Relaxed structures: C2/c Ta2O5(100) on P21 Te2O5(001)

1 cell of Ta2O5(100) on 1 of Te2O5(001), with [010] along [010]; the film is strained by −2.5% and −3.2% in the plane and +1.8% along its normal. The learned potential PET-MAD placed the film on the substrate, for up to three pairs of terminations. DFT then relaxed up to 6 Å on each side of the interface, with the rest of the substrate held and the rest of the film rigid, and the same atoms of each slab alone.

The interface (60 O, 12 Ta and 12 Te atoms), relaxed in r2SCAN+rVV10:
84
Lattice="4.6808 0 0 0 5.3706 0 0 0 56" pbc="T T F"
O 1.762 0.84 7
Te 0.272 1.297 7.886
O 0.951 2.681 9.113
O 0.422 5.297 9.268
O 2.999 1.237 10.085
O 3.069 3.908 10.122
Te 1.829 2.623 10.798
Te 4.152 5.284 10.946
O 0.676 1.296 11.642
O 0.733 3.983 11.617
O 2.795 2.541 12.458
O 3.325 5.239 12.639
Te 2.35 1.25 13.819
O 3.993 1.565 14.655
O 1.652 2.97 14.752
Te 0.009 3.286 15.588
O 0.985 4.667 16.768
O 0.438 2.013 16.951
O 3.051 0.617 17.79
O 3.064 3.296 17.752
Te 1.836 4.66 18.421
Te 4.176 1.944 18.613
O 0.71 0.617 19.244
O 0.724 3.308 19.282
O 2.779 4.591 20.083
O 3.325 1.937 20.266
Te 2.35 3.318 21.446
O 3.993 3.634 22.282
O 1.652 5.039 22.379
Te 0.009 5.354 23.215
O 0.962 1.329 24.442
O 0.427 4.04 24.559
O 3.064 2.584 25.412
O 3.017 5.29 25.399
Te 1.821 1.296 26.106
Te 4.162 3.946 26.216
O 0.713 2.658 26.889
O 0.657 5.328 26.918
O 2.714 1.255 27.824
O 3.24 3.878 27.837
Te 2.404 5.178 29.085
O 4.057 0.066 29.875
O 1.67 1.008 30.97
O 1.175 3.703 31.061
Ta 0.133 5.235 31.769
Ta 2.316 2.51 32.059
O 3.968 1.551 32.169
O 3.398 4.092 32.197
O 0.843 5.076 33.602
O 1.631 2.364 33.772
O 3.317 0.464 35.035
O 3.959 3.178 35.02
Ta 0.222 4.749 35.351
Ta 2.468 2.044 35.48
O 0.938 1.082 36.296
O 1.665 3.778 36.296
O 3.292 2.076 37.379
O 4.015 4.761 37.38
Ta 0.088 1.132 38.258
Ta 2.538 3.816 38.258
O 1.012 2.673 38.655
O 1.611 5.357 38.652
O 4.05 0.798 39.997
O 3.257 3.485 39.997
O 1.609 1.608 41.342
O 1.016 4.294 41.342
Ta 0.086 0.462 41.733
Ta 2.538 3.149 41.733
O 4.013 2.202 42.615
O 3.292 4.888 42.615
O 0.952 0.531 43.691
O 1.674 3.216 43.691
Ta 0.188 2.253 44.571
Ta 2.441 4.94 44.569
O 3.322 1.146 44.964
O 3.984 3.829 44.961
O 0.89 1.9 46.301
O 1.732 4.585 46.297
O 3.906 0.126 48.037
O 3.392 2.81 48.041
Ta 0.291 1.745 48.089
Ta 2.328 4.429 48.086
O 1.556 0.586 48.968
O 1.063 3.272 48.969

The strained slab of C2/c Ta2O5(100) alone (30 O and 12 Ta atoms), relaxed in r2SCAN+rVV10:
42
Lattice="4.6808 0 0 0 5.3706 0 0 0 32" pbc="T T F"
O 1.579 0.999 7.034
O 1.058 3.684 7.034
Ta 2.334 2.547 7.912
Ta 0.303 5.232 7.912
O 3.914 1.464 7.986
O 3.403 4.15 7.984
O 1.729 2.385 9.696
O 0.908 5.07 9.696
O 3.329 0.464 11.04
O 3.99 3.15 11.04
Ta 2.444 2.046 11.426
Ta 0.195 4.731 11.427
O 0.954 1.085 12.305
O 1.685 3.77 12.305
O 3.299 2.07 13.384
O 4.022 4.756 13.385
Ta 0.095 1.126 14.263
Ta 2.545 3.811 14.263
O 1.02 2.667 14.66
O 1.618 5.352 14.657
O 4.057 0.792 16.002
O 3.264 3.48 16.002
O 1.616 1.603 17.347
O 1.023 4.289 17.347
Ta 0.093 0.457 17.738
Ta 2.546 3.143 17.739
O 4.02 2.197 18.62
O 3.299 4.883 18.621
O 0.959 0.526 19.696
O 1.681 3.211 19.697
Ta 0.195 2.248 20.576
Ta 2.448 4.935 20.574
O 3.329 1.141 20.97
O 3.991 3.824 20.966
O 0.897 1.895 22.306
O 1.74 4.58 22.303
O 3.913 0.12 24.042
O 3.399 2.805 24.047
Ta 0.298 1.74 24.094
Ta 2.336 4.424 24.091
O 1.563 0.581 24.974
O 1.07 3.267 24.974
